Relaxed surfaces of Al2O3 (C2/c)

Miller indices refer to the conventional cell with roughly a = 12.9 Å, b = 7.9 Å, c = 7.8 Å, beta = 109.5°. A slab's termination, or an adsorbate's site, needn't be the most stable one. Unless it was free, the lattice is the bulk crystal's, which may come from another functional.

A (010) slab (48 Al and 72 O atoms), relaxed in r2SCAN:
120
Lattice="7.7567 0 0 -3.4666 12.1189 0 0 0 26.0148" pbc="T T F"
O 1.042 2.781 6.944
O -0.63 9.338 6.944
O 2.94 5.16 7.078
O 5.229 6.959 7.078
O 3.006 0.626 7.214
Al 1.269 1.124 7.223
Al -0.858 10.995 7.223
O -2.594 11.493 7.214
Al 2.058 3.903 7.784
Al -1.646 8.216 7.784
Al 4.084 6.059 7.929
O 3.18 2.889 8.777
O 4.988 9.23 8.777
O 6.763 3.195 9.011
O 1.022 5.077 8.969
O -0.611 7.042 8.969
O 1.405 8.924 9.011
O 1.089 1.023 9.092
Al 3.083 1.029 9.09
Al -0.834 5.033 9.07
O 5.067 4.979 9.094
Al 1.245 7.086 9.07
O 3.102 7.14 9.094
Al -2.671 11.09 9.09
O -0.677 11.096 9.092
O 4.893 1.153 9.159
Al 4.937 2.995 9.214
Al 3.232 9.124 9.214
O 3.275 10.966 9.159
Al 0.082 2.194 10.027
Al 0.33 9.925 10.027
Al 5.817 0 10.052
O -0.797 5.271 10.882
O 1.208 6.848 10.882
O 2.939 1.051 11.008
O 6.872 1.053 11.008
O 4.886 3.224 11.002
Al 1.194 4.979 10.996
Al -0.782 7.14 10.996
O 3.282 8.895 11.002
O -2.527 11.068 11.008
O 1.296 11.066 11.008
O 1.009 3.205 11.106
Al 5.02 5.012 11.117
Al 3.149 7.107 11.117
O -0.598 8.914 11.106
O 3.098 5.25 11.25
O 5.07 6.869 11.25
Al 1.939 0 11.983
Al 3.92 2.153 11.974
Al 4.248 9.966 11.974
Al 6.824 1.086 12.837
Al 1.345 11.033 12.837
O 4.926 0.988 12.954
O -0.773 2.902 13.044
Al 1.073 3.03 13.007
O 2.918 3.158 12.971
O 1.171 4.993 12.962
O -0.759 7.125 12.962
O -2.506 8.961 12.971
Al -0.661 9.089 13.007
O 1.185 9.217 13.044
O 3.242 11.131 12.954
O 0.974 1.066 13.053
O 4.976 5.071 13.061
O 3.193 7.048 13.061
O -0.562 11.053 13.053
Al 3.078 4.973 13.177
Al 5.09 7.146 13.177
Al 5.981 3.906 14.041
Al 0.206 6.059 14.032
Al 2.187 8.213 14.041
O 6.804 0.809 14.765
O 1.365 11.31 14.765
Al 4.882 1.047 14.898
O 1.136 2.855 14.909
O -0.724 9.264 14.909
Al 3.287 11.072 14.898
Al 0.951 1.081 15.018
O 5.015 2.835 15.013
O -0.794 5.009 15.006
O 3.03 5.006 15.007
O 1.206 7.11 15.006
O 5.139 7.113 15.007
O 3.153 9.284 15.013
Al -0.539 11.038 15.018
O 2.942 0.788 15.133
O -2.53 11.331 15.133
Al 2.063 3.865 15.988
Al 4.084 6.059 15.963
Al -1.651 8.254 15.988
Al 4.965 3.064 16.801
Al 3.204 9.055 16.801
Al 2.979 1.026 16.945
O 4.835 1.081 16.921
O 5.008 4.907 16.856
Al -0.938 5.03 16.924
O 1.056 5.036 16.923
O -0.645 7.083 16.923
Al 1.349 7.089 16.924
O 3.16 7.212 16.856
O 3.333 11.038 16.921
Al -2.567 11.093 16.945
O 1.123 0.983 17.045
O 3.138 2.864 17.003
O 5.03 9.254 17.003
O -0.711 11.136 17.045
O 6.721 3.17 17.237
O 1.447 8.949 17.237
Al 5.817 0 18.086
Al 0.087 2.157 18.231
Al 0.325 9.962 18.231
Al 0.876 4.936 18.791
O -0.861 5.434 18.8
O 1.273 6.685 18.8
Al -0.464 7.183 18.791
O 6.962 0.9 18.937
O 1.206 11.219 18.937
O 1.103 3.278 19.07
O -0.691 8.84 19.07

A (10-1) slab (48 Al and 72 O atoms), relaxed in r2SCAN:
120
Lattice="7.9166 0 0 0 12.605 0 0 0 25.1807" pbc="T T F"
O 6.029 1.904 6.774
O 5.846 8.207 6.774
O 7.673 6.007 7.461
O 4.202 12.309 7.461
Al 5.823 0.365 7.556
Al 6.052 6.667 7.556
Al 6.823 3.038 7.708
O 4.294 6.124 7.746
Al 5.052 9.341 7.708
O 7.581 12.427 7.746
O 2.13 4.409 8.286
O 1.828 10.711 8.286
O 5.849 4.28 8.392
Al 3.968 4.49 8.435
O 6.026 10.582 8.392
Al 7.906 10.792 8.435
O 0.245 2.401 8.609
Al 0.965 5.708 8.649
O 3.713 8.704 8.609
Al 2.993 12.01 8.649
O 3.797 2.684 8.809
O 0.161 8.987 8.809
Al 1.989 2.715 8.99
Al 1.97 9.018 8.99
O 1.958 0.743 9.413
O 5.935 0.741 9.43
Al 7.888 0.706 9.417
O 2.001 7.045 9.413
Al 3.987 7.009 9.417
O 5.94 7.044 9.43
Al 4.87 2.054 10.065
O 0.028 5.035 10.064
Al 6.106 4.962 10.108
O 4.173 5.241 10.111
Al 7.005 8.356 10.065
O 3.93 11.337 10.064
Al 5.769 11.264 10.108
O 7.702 11.543 10.111
O 1.924 2.975 10.751
O 5.886 3.264 10.792
O 2.035 9.278 10.751
O 5.989 9.567 10.792
Al 2.108 1.221 11.319
O 3.956 1.222 11.336
O 0.003 7.524 11.336
Al 1.85 7.523 11.319
O 0.216 1.026 11.394
Al 0.93 4.264 11.384
O 3.743 7.328 11.394
Al 3.029 10.566 11.384
O 5.896 5.54 11.939
O 5.979 11.843 11.939
Al 3.909 5.537 11.979
O 1.951 5.642 11.997
Al 0.049 11.839 11.979
O 2.007 11.944 11.997
Al 4.966 0.533 12.59
O 7.808 3.523 12.567
Al 5.937 3.685 12.59
O 4.067 3.846 12.613
Al 6.909 6.836 12.59
O 4.067 9.825 12.567
Al 5.937 9.987 12.59
O 7.808 10.149 12.613
O 2.007 1.727 13.184
Al 0.049 1.832 13.202
O 5.979 1.829 13.242
O 1.951 8.03 13.184
Al 3.909 8.135 13.202
O 5.896 8.131 13.242
O 0.216 0.041 13.787
Al 3.029 3.106 13.797
O 0.003 6.147 13.845
O 3.743 6.343 13.787
Al 0.93 9.408 13.797
O 3.956 12.45 13.845
Al 1.85 6.148 13.862
Al 2.108 12.451 13.862
O 5.989 4.105 14.389
O 2.035 4.394 14.429
O 5.886 10.407 14.389
O 1.924 10.696 14.429
O 7.702 2.128 15.07
O 3.93 2.335 15.117
Al 5.769 2.407 15.072
Al 7.005 5.315 15.116
O 4.173 8.431 15.07
O 0.028 8.637 15.117
Al 6.106 8.71 15.072
Al 4.87 11.618 15.116
O 1.958 0.324 15.768
O 5.935 0.326 15.751
Al 7.888 0.36 15.763
O 2.001 6.627 15.768
O 5.94 6.628 15.751
Al 3.987 6.663 15.763
Al 1.97 4.654 16.191
Al 1.989 10.956 16.191
O 0.161 4.685 16.372
O 3.797 10.987 16.372
Al 2.993 1.661 16.532
Al 0.965 7.964 16.532
O 3.713 4.968 16.571
O 0.245 11.27 16.571
Al 7.906 2.879 16.745
Al 3.968 9.182 16.745
O 6.026 3.089 16.789
O 5.849 9.392 16.789
O 1.828 2.96 16.895
O 2.13 9.263 16.895
O 7.581 1.245 17.435
O 4.294 7.547 17.435
Al 5.052 4.331 17.473
Al 6.823 10.633 17.473
Al 5.823 0.702 17.625
Al 6.052 7.005 17.625
O 4.202 1.362 17.72
O 7.673 7.665 17.72
O 5.846 5.465 18.407
O 6.029 11.767 18.407

A (001) slab (32 Al and 48 O atoms), relaxed in r2SCAN with the first 34 atoms held:
80
Lattice="7.5489 0 0 -3.3978 6.741 0 0 0 28.0864" pbc="T T F"
O 4.833 1.665 11.342
Al 5.843 3.222 11.309
O -0.933 4.976 11.396
Al 5.558 0.136 11.892
O 4.198 4.353 11.923
O 2.083 0.974 12.008
Al -2.36 6.032 12.011
O 7.186 0.352 12.459
Al 0.505 2.013 12.562
O 1.373 3.674 12.664
O -1.073 3.053 13.115
Al -0.027 4.736 13.112
Al 3.001 3.89 13.231
O 0.964 6.414 13.201
O -1.455 5.792 13.727
Al 2.716 0.804 13.814
O 3.726 2.361 13.781
O 1.122 1.588 14.272
Al 5.361 2.535 14.39
O 3.025 5.064 14.507
O 5.941 0.997 14.998
Al 1.608 6.135 14.965
O 0.39 4.656 15.052
Al 0.084 1.038 15.548
O 3.255 0.355 15.579
O 5.321 3.764 15.664
Al -1.196 5.455 15.667
O -2.774 6.228 16.115
Al 3.683 4.705 16.218
O 2.59 3.183 16.32
Al 1.012 3.955 16.768
O 2.044 5.646 16.771
Al 3.13 1.631 16.887
O -0.041 2.315 16.857
O 5.688 3.037 6.734
O 0.751 6.695 7.116
Al 5.087 1.493 7.22
Al 2.644 0.732 7.835
O 3.555 2.302 7.757
Al 4.567 3.855 7.79
O -1.871 5.888 7.86
O 1.081 1.548 8.386
O 3.262 5.04 8.362
O 6.041 0.718 8.495
Al 0.105 0.046 8.602
Al 1.528 5.952 8.704
O 0.409 4.505 8.92
O 3.253 0.175 9.53
Al 0.906 2.928 9.476
Al -1.138 5.292 9.507
O 5.218 3.791 9.578
O 2.56 3.04 10.203
Al 3.519 4.619 10.184
O -2.776 6.159 10.217
O 2.14 5.743 10.58
Al 3.208 1.497 10.674
O -0.116 2.462 10.861
Al 5.769 3.284 17.43
O 4.804 1.695 17.54
O -0.58 4.749 17.46
Al 5.409 0.122 17.998
O 4.378 4.352 17.961
O 2.078 1.055 18.12
Al 0.487 1.857 18.664
O 1.272 3.636 18.662
O 6.991 0.3 18.764
O -1.141 2.951 19.34
Al 4.414 5.5 19.264
Al -0.145 4.669 19.365
O 0.882 6.435 19.351
Al 2.61 0.701 19.777
O -1.508 5.759 19.931
O 3.622 2.215 20.291
Al 2.138 3.347 20.279
O 1.236 1.742 20.353
Al 5.339 2.047 20.43
O 3.228 4.883 20.434
Al 1.873 5.929 20.881
O 0.834 4.496 21.004
O 5.64 0.747 21.477

A (111) slab (48 Al and 72 O atoms), relaxed in r2SCAN:
120
Lattice="7.5489 0 0 1.9471 10.9109 0 0 0 27.4217" pbc="T T F"
O 4.995 1.157 7.739
O 9.22 10.245 7.748
Al 7.549 10.463 7.735
Al 3.306 1.491 7.808
O 3.977 8.391 8.047
O 2.274 0.202 8.133
O 2.701 3.017 8.112
O 8.56 7.544 8.139
O 7.631 2.007 8.233
O 5.396 3.77 8.173
O 6.425 9.335 8.232
O 8.07 4.775 8.294
O 3.231 5.7 8.265
O 5.931 6.651 8.299
Al 2.317 8.662 8.253
Al 6.429 5.085 8.916
Al 0.646 0.493 8.996
Al 6.007 2.319 8.982
Al 1.117 3.282 9.014
Al 3.819 4.195 9.005
Al 1.623 6.016 9.049
Al 4.324 6.886 9.088
Al 7.022 7.808 9.121
Al 4.814 9.627 9.125
O 3.001 9.853 9.922
O 2.674 7.26 10.084
O 6.551 0.83 10.185
O 2.165 4.376 10.199
O 4.959 5.194 10.164
O 7.58 6.338 10.216
O 1.498 1.73 10.317
O 4.365 2.621 10.273
O 6.916 3.385 10.312
O 5.282 8.181 10.287
O 8.005 9.027 10.327
O 5.744 10.87 10.304
Al 2.095 8.668 10.899
Al 7.371 10.551 10.886
Al 3.155 1.471 10.957
Al 7.591 2.042 11.447
Al 5.315 3.867 11.416
Al 7.454 6.316 11.948
Al 2.255 4.516 11.951
Al 5.162 8.175 12.087
O 3.89 4.303 12.496
O 6.179 2.465 12.561
O 1.064 3.277 12.622
O 6.352 5.063 12.589
O 1.538 6.028 12.559
O 6.853 7.852 12.573
O 3.112 1.409 12.684
O 4.124 6.937 12.747
O 1.99 8.735 12.658
O 4.618 9.71 12.747
O 7.36 10.594 12.667
O 0.483 0.715 12.769
Al 2.535 7.172 13.633
Al 3.774 0 13.711
Al 1.716 1.917 13.74
Al 4.748 5.455 13.711
Al 7.78 8.994 13.682
Al 3.074 9.98 13.658
Al 6.422 0.931 13.764
Al 6.961 3.739 13.789
O 4.878 1.201 14.675
O 5.372 3.974 14.674
O 6.384 9.502 14.738
O 9.013 10.196 14.653
O 2.136 0.317 14.755
O 7.506 2.175 14.763
O 2.643 3.059 14.849
O 3.144 5.847 14.833
O 8.432 7.634 14.8
O 7.958 4.883 14.862
O 5.606 6.608 14.925
O 3.317 8.446 14.861
Al 4.334 2.736 15.335
Al 2.042 4.595 15.474
Al 7.241 6.395 15.471
Al 4.181 7.044 16.005
Al 1.905 8.869 15.974
Al 2.125 0.36 16.536
Al 7.401 2.243 16.523
Al 6.341 9.44 16.465
O 3.752 0.04 17.117
O 1.491 1.884 17.095
O 4.214 2.73 17.135
O 2.58 7.526 17.11
O 5.131 8.29 17.149
O 7.998 9.181 17.105
O 1.916 4.573 17.206
O 7.331 6.535 17.222
O 2.945 10.08 17.237
O 6.822 3.651 17.337
O 4.537 5.717 17.257
O 6.495 1.057 17.5
Al 4.682 1.284 18.296
Al 2.474 3.102 18.3
Al 5.172 4.024 18.334
Al 7.873 4.895 18.372
Al 5.677 6.716 18.417
Al 8.379 7.629 18.408
Al 3.489 8.592 18.44
Al 8.85 10.418 18.426
Al 3.067 5.826 18.506
O 3.565 4.26 19.123
O 1.426 6.136 19.128
O 3.071 1.575 19.189
Al 7.179 2.249 19.168
O 6.265 5.211 19.157
O 4.1 7.141 19.248
O 1.865 8.904 19.189
O 0.936 3.366 19.283
O 6.795 7.894 19.31
O 7.222 10.709 19.289
O 5.519 2.52 19.374
Al 6.19 9.419 19.614
Al 1.947 0.448 19.687
O 0.276 0.666 19.674
O 4.501 9.753 19.683

A (100) slab (64 Al and 96 O atoms), relaxed in r2SCAN:
160
Lattice="7.9166 0 0 0 15.5133 0 0 0 26.0389" pbc="T T F"
O 0.052 9.285 7.392
O 7.538 4.574 7.601
O 0.297 0.862 7.746
O 4.394 8.676 7.724
Al 6.194 9.001 7.665
O 7.698 12.749 7.661
O 4.142 4.616 7.792
O 3.91 0.617 7.89
O 1.603 7.009 7.894
O 6.332 7.093 7.901
Al 5.792 4.375 8.038
Al 1.745 8.814 8.036
O 1.989 10.645 8.042
O 6.125 10.799 8.049
O 4.129 12.696 7.962
O 6.008 14.615 8.012
O 6.117 2.546 8.098
O 1.938 2.758 8.091
Al 7.907 6.279 8.108
Al 0.186 11.007 8.135
Al 0.068 14.542 8.128
Al 0.118 2.759 8.171
Al 5.933 12.666 8.161
O 1.991 14.557 8.175
Al 2.129 0.972 8.259
Al 5.594 0.833 8.443
Al 3.829 14.391 8.361
Al 3.109 3.841 8.955
Al 4.858 7.566 8.989
Al 3.099 11.616 9.037
O 6.008 4.626 9.823
O 1.879 8.565 9.814
O 0.145 6.469 9.871
Al 1.988 6.695 9.854
O 7.82 10.576 9.882
O 6.007 12.473 9.934
O 0.112 14.408 9.915
O 1.946 0.782 10.034
O 7.826 2.776 9.955
O 2.086 4.831 10.003
O 5.907 8.717 9.958
Al 5.933 10.618 9.986
O 4.08 2.88 10.139
O 3.83 6.734 10.08
O 4.089 10.66 10.123
O 2.024 12.549 10.109
Al 1.925 14.435 10.125
O 3.793 14.423 10.129
O 5.934 0.99 10.151
Al 5.957 2.826 10.156
Al 6.968 5.618 10.877
Al 0.942 9.591 10.852
Al 6.976 13.491 10.92
Al 0.938 1.821 10.956
Al 1.873 4.666 11.812
Al 6.055 8.504 11.826
O 2.049 6.56 11.905
Al 4.008 6.573 11.918
O 5.925 6.639 11.904
O 7.907 8.538 11.928
O 5.888 10.424 11.92
Al 3.911 10.462 11.924
Al 1.871 12.395 11.932
Al 4.025 14.333 11.918
Al 6.041 0.789 11.953
Al 3.863 2.699 11.952
O 5.871 2.726 12.03
O 1.957 2.813 12.049
O 0.009 4.664 12.028
O 1.974 10.512 12.012
O 0.009 12.451 12.005
O 2.03 14.314 12.01
O 5.948 14.435 12.045
O 7.904 0.818 12.069
O 4.15 0.797 12.223
O 3.737 4.66 12.222
O 4.18 8.53 12.169
O 3.764 12.408 12.225
Al 0.997 7.528 12.943
Al 6.907 11.419 12.977
Al 6.92 3.695 13.096
Al 1.009 15.317 13.062
O 4.179 6.564 13.816
O 3.766 10.427 13.815
O 4.153 14.329 13.814
O 3.737 2.693 13.87
O 5.942 0.712 14.027
O 7.907 6.559 14.01
O 5.96 8.41 13.989
O 2.046 8.498 14.009
O 0.012 10.405 13.97
O 1.969 12.302 13.994
O 5.887 12.422 14.029
O 7.908 14.286 14.034
O 2.029 0.8 14.119
Al 4.005 0.761 14.115
O 0.01 2.685 14.111
O 1.992 4.584 14.135
Al 3.908 4.65 14.121
O 5.868 4.664 14.134
Al 4.054 8.524 14.087
Al 1.876 10.434 14.086
Al 3.891 12.403 14.121
Al 6.046 14.342 14.106
Al 1.861 2.719 14.213
Al 6.043 6.557 14.227
Al 6.979 9.402 15.083
Al 0.941 13.246 15.119
Al 6.974 1.632 15.187
Al 0.949 5.605 15.162
O 3.828 0.564 15.916
O 3.836 8.343 15.9
Al 1.96 8.397 15.883
O 1.983 10.233 15.888
O 4.124 12.314 15.91
Al 5.991 12.301 15.914
O 5.892 14.187 15.93
O 4.087 4.49 15.959
O 5.83 6.393 16.036
O 5.97 10.441 16.005
Al 1.984 0.605 16.052
O 2.01 2.506 16.081
O 0.091 8.447 16.084
O 7.805 12.328 16.123
O 1.91 14.263 16.105
O 0.097 0.647 16.157
O 6.038 2.658 16.225
Al 5.928 4.528 16.185
O 7.771 4.754 16.168
O 1.909 6.597 16.216
Al 3.058 3.657 17.05
Al 4.817 15.121 17.002
Al 4.808 7.382 17.084
Al 2.323 10.39 17.596
Al 4.087 12.346 17.678
Al 5.788 10.251 17.78
Al 7.731 0.216 17.904
Al 0.009 4.944 17.93
O 5.979 8.465 17.948
Al 7.799 8.464 17.868
O 1.8 8.678 17.941
O 5.925 12.18 17.864
Al 7.848 12.195 17.911
Al 1.984 14.07 17.878
O 1.792 0.424 17.99
O 5.928 0.579 17.997
Al 6.171 2.41 18.003
Al 2.125 6.848 18.001
O 1.909 12.121 18.027
O 1.585 4.131 18.138
O 6.313 4.214 18.144
O 4.007 10.607 18.149
O 3.788 14.04 18.077
O 3.775 6.608 18.247
O 3.522 2.547 18.315
O 7.619 10.362 18.292
Al 1.723 2.222 18.374
O 0.379 6.649 18.438
O 0.218 13.988 18.378
O 7.865 1.939 18.647
